Relaxed structures from a DFT study of TiF4 adsorbed on Ru(0001), with a quarter layer of O in hcp hollows (2×2)

They can include metastable forms and reference structures, such as a clean host or a free molecule. Learned potentials proposed many of the starting structures, and made any amorphous part.

A slab (F4O4Ru64Ti), relaxed in r2SCAN+rVV10 with the first 32 atoms held:
73
Lattice="10.788 0 0 -5.394 9.3427 0 0 0 24" pbc="T T F"
Ru 0 1.557 5
Ru 2.697 1.557 5
Ru 5.394 1.557 5
Ru 8.091 1.557 5
Ru -1.349 3.893 5
Ru 1.349 3.893 5
Ru 4.045 3.893 5
Ru 6.743 3.893 5
Ru -2.697 6.229 5
Ru 0 6.229 5
Ru 2.697 6.229 5
Ru 5.394 6.229 5
Ru -4.045 8.564 5
Ru -1.349 8.564 5
Ru 1.349 8.564 5
Ru 4.045 8.564 5
Ru 1.349 0.779 7.126
Ru 4.045 0.779 7.126
Ru 6.743 0.779 7.126
Ru 9.44 0.779 7.126
Ru 0 3.114 7.126
Ru 2.697 3.114 7.126
Ru 5.394 3.114 7.126
Ru 8.091 3.114 7.126
Ru -1.349 5.45 7.126
Ru 1.349 5.45 7.126
Ru 4.045 5.45 7.126
Ru 6.743 5.45 7.126
Ru -2.697 7.786 7.126
Ru 0 7.786 7.126
Ru 2.697 7.786 7.126
Ru 5.394 7.786 7.126
Ru 0.005 1.552 9.217
Ru 5.404 1.552 9.217
Ru -2.692 6.224 9.212
Ru 2.705 6.227 9.217
Ru 2.708 1.531 9.263
Ru 8.1 1.528 9.273
Ru -1.329 3.908 9.263
Ru 1.33 3.911 9.261
Ru 4.064 3.9 9.286
Ru 6.715 3.905 9.274
Ru 0.004 6.202 9.274
Ru 5.395 6.198 9.278
Ru -4.019 8.566 9.263
Ru -1.372 8.577 9.27
Ru 1.38 8.577 9.279
Ru 4.023 8.582 9.269
Ru 1.438 0.712 11.327
Ru 2.667 3.098 11.298
Ru 8.095 3.111 11.269
Ru -0.012 3.214 11.324
Ru 0.003 7.789 11.271
Ru 5.393 7.793 11.269
Ru 3.975 0.723 11.354
Ru 6.839 0.731 11.369
Ru 9.383 0.746 11.377
Ru 5.398 3.201 11.363
Ru -1.265 5.4 11.36
Ru 1.266 5.418 11.354
Ru 4.131 5.404 11.365
Ru 6.664 5.405 11.362
Ru -2.7 7.872 11.358
Ru 2.704 7.883 11.369
O 5.398 1.544 12.477
O -2.685 6.228 12.48
O 2.695 6.227 12.478
O 0.09 1.602 12.578
F 2.256 2.862 13.479
Ti 0.867 2.074 14.491
F -0.667 2.905 14.73
F 0.841 0.335 14.759
F 1.656 2.558 15.984

A slab (F4O4Ru64Ti), relaxed in r2SCAN+rVV10 with the first 32 atoms held:
73
Lattice="10.788 0 0 -5.394 9.3427 0 0 0 24" pbc="T T F"
Ru 0 1.557 5
Ru 2.697 1.557 5
Ru 5.394 1.557 5
Ru 8.091 1.557 5
Ru -1.349 3.893 5
Ru 1.349 3.893 5
Ru 4.045 3.893 5
Ru 6.743 3.893 5
Ru -2.697 6.229 5
Ru 0 6.229 5
Ru 2.697 6.229 5
Ru 5.394 6.229 5
Ru -4.045 8.564 5
Ru -1.349 8.564 5
Ru 1.349 8.564 5
Ru 4.045 8.564 5
Ru 1.349 0.779 7.126
Ru 4.045 0.779 7.126
Ru 6.743 0.779 7.126
Ru 9.44 0.779 7.126
Ru 0 3.114 7.126
Ru 2.697 3.114 7.126
Ru 5.394 3.114 7.126
Ru 8.091 3.114 7.126
Ru -1.349 5.45 7.126
Ru 1.349 5.45 7.126
Ru 4.045 5.45 7.126
Ru 6.743 5.45 7.126
Ru -2.697 7.786 7.126
Ru 0 7.786 7.126
Ru 2.697 7.786 7.126
Ru 5.394 7.786 7.126
Ru 5.401 1.545 9.204
Ru 0.004 1.553 9.219
Ru 6.731 3.914 9.247
Ru -2.69 6.226 9.214
Ru 2.704 6.228 9.22
Ru 2.696 1.532 9.265
Ru 8.093 1.53 9.272
Ru -1.32 3.901 9.283
Ru 1.332 3.901 9.283
Ru 4.064 3.91 9.257
Ru 0.005 6.199 9.279
Ru 5.398 6.203 9.276
Ru -4.018 8.574 9.278
Ru -1.373 8.571 9.264
Ru 1.374 8.578 9.272
Ru 4.017 8.582 9.277
Ru 3.969 0.724 11.34
Ru 2.733 3.097 11.303
Ru 8.077 3.111 11.28
Ru 5.408 3.189 11.275
Ru 0.001 7.793 11.27
Ru 5.39 7.789 11.275
Ru 1.428 0.72 11.358
Ru 6.805 0.746 11.379
Ru 9.351 0.735 11.368
Ru -0.001 3.2 11.366
Ru -1.26 5.4 11.365
Ru 1.271 5.409 11.361
Ru 4.137 5.411 11.361
Ru 6.669 5.408 11.352
Ru -2.694 7.875 11.361
Ru 2.686 7.886 11.368
O 0.006 1.543 12.474
O -2.699 6.225 12.476
O 2.71 6.232 12.47
O 5.325 1.613 12.607
F 3.163 2.888 13.405
F 6.771 3.089 14.115
Ti 4.978 2.921 14.161
F 4.678 4.593 14.646
F 4.683 1.825 15.491

A slab (F4O4Ru64Ti), relaxed in r2SCAN+rVV10 with the first 32 atoms held:
73
Lattice="10.788 0 0 -5.394 9.3427 0 0 0 24" pbc="T T F"
Ru 0 1.557 5
Ru 2.697 1.557 5
Ru 5.394 1.557 5
Ru 8.091 1.557 5
Ru -1.349 3.893 5
Ru 1.349 3.893 5
Ru 4.045 3.893 5
Ru 6.743 3.893 5
Ru -2.697 6.229 5
Ru 0 6.229 5
Ru 2.697 6.229 5
Ru 5.394 6.229 5
Ru -4.045 8.564 5
Ru -1.349 8.564 5
Ru 1.349 8.564 5
Ru 4.045 8.564 5
Ru 1.349 0.779 7.126
Ru 4.045 0.779 7.126
Ru 6.743 0.779 7.126
Ru 9.44 0.779 7.126
Ru 0 3.114 7.126
Ru 2.697 3.114 7.126
Ru 5.394 3.114 7.126
Ru 8.091 3.114 7.126
Ru -1.349 5.45 7.126
Ru 1.349 5.45 7.126
Ru 4.045 5.45 7.126
Ru 6.743 5.45 7.126
Ru -2.697 7.786 7.126
Ru 0 7.786 7.126
Ru 2.697 7.786 7.126
Ru 5.394 7.786 7.126
Ru 0.005 1.552 9.212
Ru 5.402 1.556 9.216
Ru -2.692 6.224 9.217
Ru 2.707 6.224 9.217
Ru 2.701 1.53 9.274
Ru 8.092 1.527 9.278
Ru -1.321 3.894 9.262
Ru 1.325 3.906 9.269
Ru 4.077 3.905 9.278
Ru 6.72 3.91 9.269
Ru 0.012 6.203 9.262
Ru 5.403 6.199 9.272
Ru -4.026 8.58 9.263
Ru -1.367 8.582 9.261
Ru 1.368 8.571 9.286
Ru 4.018 8.577 9.274
Ru 2.7 3.118 11.271
Ru 8.09 3.122 11.268
Ru -1.259 5.383 11.327
Ru -0.029 7.769 11.298
Ru 5.399 7.782 11.269
Ru -2.709 7.885 11.324
Ru 1.432 0.729 11.36
Ru 3.964 0.747 11.354
Ru 6.829 0.733 11.365
Ru 9.362 0.734 11.363
Ru -0.003 3.201 11.358
Ru 5.401 3.212 11.368
Ru 1.278 5.395 11.353
Ru 4.142 5.402 11.369
Ru 6.687 5.418 11.377
Ru 2.701 7.872 11.363
O 0.012 1.557 12.48
O 5.392 1.556 12.477
O 2.701 6.215 12.477
O -2.606 6.274 12.579
F -0.438 7.537 13.478
Ti -1.823 6.744 14.492
F -3.357 7.573 14.738
F -1.847 5.004 14.757
F -1.029 7.226 15.982

A slab (O4Ru64), relaxed in r2SCAN+rVV10 with the first 32 atoms held:
68
Lattice="10.788 0 0 -5.394 9.3427 0 0 0 24" pbc="T T F"
Ru 0 1.557 5
Ru 2.697 1.557 5
Ru 5.394 1.557 5
Ru 8.091 1.557 5
Ru -1.349 3.893 5
Ru 1.349 3.893 5
Ru 4.045 3.893 5
Ru 6.743 3.893 5
Ru -2.697 6.229 5
Ru 0 6.229 5
Ru 2.697 6.229 5
Ru 5.394 6.229 5
Ru -4.045 8.564 5
Ru -1.349 8.564 5
Ru 1.349 8.564 5
Ru 4.045 8.564 5
Ru 1.349 0.779 7.126
Ru 4.045 0.779 7.126
Ru 6.743 0.779 7.126
Ru 9.44 0.779 7.126
Ru 0 3.114 7.126
Ru 2.697 3.114 7.126
Ru 5.394 3.114 7.126
Ru 8.091 3.114 7.126
Ru -1.349 5.45 7.126
Ru 1.349 5.45 7.126
Ru 4.045 5.45 7.126
Ru 6.743 5.45 7.126
Ru -2.697 7.786 7.126
Ru 0 7.786 7.126
Ru 2.697 7.786 7.126
Ru 5.394 7.786 7.126
Ru 8.1 1.535 9.249
Ru 0.003 1.553 9.215
Ru 4.051 3.906 9.24
Ru 6.726 3.907 9.248
Ru -2.69 6.222 9.216
Ru 2.711 6.231 9.215
Ru 1.368 8.557 9.24
Ru 2.7 1.544 9.26
Ru 5.401 1.554 9.253
Ru -1.329 3.904 9.264
Ru 1.331 3.897 9.273
Ru -0.002 6.21 9.278
Ru 5.392 6.193 9.276
Ru -4.022 8.573 9.271
Ru -1.359 8.569 9.258
Ru 4.013 8.575 9.271
Ru 3.996 0.752 11.301
Ru 2.747 3.086 11.271
Ru 8.016 3.065 11.309
Ru 0.002 7.841 11.272
Ru 5.386 7.783 11.27
Ru 1.439 0.732 11.356
Ru 9.407 0.726 11.356
Ru 6.784 0.785 11.383
Ru 5.416 3.129 11.386
Ru -0.004 3.201 11.363
Ru -1.269 5.403 11.368
Ru 1.275 5.405 11.358
Ru 4.152 5.384 11.363
Ru 6.683 5.454 11.358
Ru -2.694 7.877 11.354
Ru 2.692 7.902 11.362
O 0.026 1.554 12.49
O -2.675 6.245 12.495
O 2.711 6.231 12.454
O 6.727 2.329 12.697

A slab (F4O4Ru64Ti), relaxed in rev-vdW-DF2 with the first 32 atoms held:
73
Lattice="10.8452 0 0 -5.4226 9.3922 0 0 0 24.1272" pbc="T T F"
Ru 0 1.565 5.027
Ru 2.711 1.565 5.027
Ru 5.423 1.565 5.027
Ru 8.134 1.565 5.027
Ru -1.356 3.914 5.027
Ru 1.356 3.914 5.027
Ru 4.066 3.914 5.027
Ru 6.779 3.914 5.027
Ru -2.711 6.262 5.027
Ru 0 6.262 5.027
Ru 2.711 6.262 5.027
Ru 5.423 6.262 5.027
Ru -4.066 8.609 5.027
Ru -1.356 8.609 5.027
Ru 1.356 8.609 5.027
Ru 4.066 8.609 5.027
Ru 1.356 0.783 7.164
Ru 4.066 0.783 7.164
Ru 6.779 0.783 7.164
Ru 9.49 0.783 7.164
Ru 0 3.131 7.164
Ru 2.711 3.131 7.164
Ru 5.423 3.131 7.164
Ru 8.134 3.131 7.164
Ru -1.356 5.479 7.164
Ru 1.356 5.479 7.164
Ru 4.066 5.479 7.164
Ru 6.779 5.479 7.164
Ru -2.711 7.827 7.164
Ru 0 7.827 7.164
Ru 2.711 7.827 7.164
Ru 5.423 7.827 7.164
Ru 8.146 1.541 9.299
Ru 0.006 1.558 9.269
Ru 2.707 1.557 9.315
Ru 5.426 1.555 9.276
Ru -1.336 3.92 9.347
Ru 1.352 3.912 9.343
Ru 4.068 3.931 9.299
Ru 6.774 3.941 9.273
Ru 0.004 6.244 9.335
Ru 5.423 6.235 9.317
Ru -2.707 6.262 9.263
Ru 2.725 6.266 9.272
Ru -4.043 8.622 9.313
Ru -1.368 8.604 9.301
Ru 1.378 8.611 9.309
Ru 4.038 8.625 9.324
Ru 5.485 3.145 11.318
Ru 8.098 3.117 11.333
Ru 5.418 7.829 11.333
Ru 0.007 7.854 11.336
Ru 1.419 0.722 11.402
Ru 4.041 0.737 11.352
Ru 9.433 0.739 11.421
Ru 6.804 0.799 11.404
Ru 2.759 3.114 11.383
Ru 0.006 3.219 11.435
Ru -1.265 5.438 11.437
Ru 1.283 5.441 11.425
Ru 4.17 5.442 11.412
Ru 6.72 5.47 11.402
Ru -2.724 7.891 11.396
Ru 2.708 7.932 11.424
O 2.73 6.266 12.529
O 0.017 1.559 12.552
O -2.699 6.265 12.559
O 6.35 2.26 12.976
F 4.198 0.758 13.446
F 3.066 3.033 13.538
Ti 4.86 2.527 14.103
F 5.196 4.252 14.454
F 5.15 1.817 15.693

A slab (F4O4Ru64Ti), relaxed in vdW-DF2 with the first 32 atoms held:
73
Lattice="11.1785 0 0 -5.5893 9.6809 0 0 0 24.8688" pbc="T T F"
Ru 0 1.613 5.181
Ru 2.795 1.613 5.181
Ru 5.589 1.613 5.181
Ru 8.384 1.613 5.181
Ru -1.398 4.034 5.181
Ru 1.398 4.034 5.181
Ru 4.191 4.034 5.181
Ru 6.987 4.034 5.181
Ru -2.795 6.455 5.181
Ru 0 6.455 5.181
Ru 2.795 6.455 5.181
Ru 5.589 6.455 5.181
Ru -4.191 8.874 5.181
Ru -1.398 8.874 5.181
Ru 1.398 8.874 5.181
Ru 4.191 8.874 5.181
Ru 1.398 0.807 7.384
Ru 4.191 0.807 7.384
Ru 6.987 0.807 7.384
Ru 9.782 0.807 7.384
Ru 0 3.227 7.384
Ru 2.795 3.227 7.384
Ru 5.589 3.227 7.384
Ru 8.384 3.227 7.384
Ru -1.398 5.647 7.384
Ru 1.398 5.647 7.384
Ru 4.191 5.647 7.384
Ru 6.987 5.647 7.384
Ru -2.795 8.068 7.384
Ru 0 8.068 7.384
Ru 2.795 8.068 7.384
Ru 5.589 8.068 7.384
Ru 0.007 1.607 9.545
Ru -2.789 6.455 9.538
Ru 2.808 6.458 9.547
Ru 2.788 1.602 9.599
Ru 5.593 1.604 9.567
Ru 8.393 1.584 9.587
Ru -1.366 4.046 9.632
Ru 1.395 4.034 9.634
Ru 4.199 4.054 9.589
Ru 6.979 4.064 9.561
Ru 0.007 6.433 9.625
Ru 5.589 6.422 9.608
Ru -4.165 8.888 9.601
Ru -1.412 8.867 9.581
Ru 1.424 8.886 9.601
Ru 4.155 8.894 9.614
Ru 4.14 0.738 11.693
Ru 2.847 3.206 11.724
Ru 8.369 3.224 11.658
Ru 5.658 3.266 11.674
Ru -2.809 8.143 11.746
Ru 0.005 8.099 11.676
Ru 5.579 8.07 11.673
Ru 1.474 0.735 11.755
Ru 7.024 0.818 11.78
Ru 9.696 0.759 11.779
Ru 0.01 3.334 11.789
Ru -1.288 5.6 11.791
Ru 1.317 5.604 11.779
Ru 4.316 5.596 11.769
Ru 6.913 5.62 11.757
Ru 2.783 8.199 11.784
O 0.011 1.6 12.881
O -2.789 6.456 12.892
O 2.824 6.465 12.863
O 6.386 2.278 13.406
F 4.248 0.748 13.851
F 3.196 3.093 13.95
Ti 4.963 2.497 14.605
F 5.322 4.228 15.046
F 5.249 1.697 16.184

A slab (O4Ru64), relaxed in vdW-DF2 with the first 32 atoms held:
68
Lattice="11.1785 0 0 -5.5893 9.6809 0 0 0 24.8688" pbc="T T F"
Ru 0 1.613 5.181
Ru 2.795 1.613 5.181
Ru 5.589 1.613 5.181
Ru 8.384 1.613 5.181
Ru -1.398 4.034 5.181
Ru 1.398 4.034 5.181
Ru 4.191 4.034 5.181
Ru 6.987 4.034 5.181
Ru -2.795 6.455 5.181
Ru 0 6.455 5.181
Ru 2.795 6.455 5.181
Ru 5.589 6.455 5.181
Ru -4.191 8.874 5.181
Ru -1.398 8.874 5.181
Ru 1.398 8.874 5.181
Ru 4.191 8.874 5.181
Ru 1.398 0.807 7.384
Ru 4.191 0.807 7.384
Ru 6.987 0.807 7.384
Ru 9.782 0.807 7.384
Ru 0 3.227 7.384
Ru 2.795 3.227 7.384
Ru 5.589 3.227 7.384
Ru 8.384 3.227 7.384
Ru -1.398 5.647 7.384
Ru 1.398 5.647 7.384
Ru 4.191 5.647 7.384
Ru 6.987 5.647 7.384
Ru -2.795 8.068 7.384
Ru 0 8.068 7.384
Ru 2.795 8.068 7.384
Ru 5.589 8.068 7.384
Ru 0.002 1.61 9.541
Ru -2.79 6.448 9.542
Ru 2.806 6.455 9.541
Ru 2.796 1.6 9.59
Ru 5.597 1.612 9.588
Ru 8.392 1.591 9.584
Ru -1.376 4.046 9.602
Ru 1.376 4.038 9.612
Ru 4.198 4.049 9.574
Ru 6.969 4.049 9.583
Ru -0.004 6.433 9.617
Ru 5.586 6.414 9.611
Ru -4.165 8.886 9.609
Ru -1.409 8.877 9.588
Ru 1.417 8.869 9.574
Ru 4.155 8.887 9.604
Ru 4.133 0.775 11.705
Ru 2.854 3.194 11.673
Ru 8.309 3.178 11.726
Ru 0.001 8.135 11.675
Ru 5.579 8.065 11.669
Ru 9.738 0.744 11.768
Ru 1.506 0.754 11.773
Ru 7.041 0.786 11.81
Ru -0.01 3.326 11.777
Ru 5.591 3.265 11.813
Ru -1.307 5.59 11.782
Ru 1.311 5.595 11.771
Ru 4.314 5.566 11.78
Ru 6.913 5.649 11.771
Ru -2.789 8.175 11.771
Ru 2.785 8.203 11.778
O 0.028 1.605 12.894
O -2.775 6.471 12.902
O 2.811 6.456 12.855
O 6.951 2.405 13.109
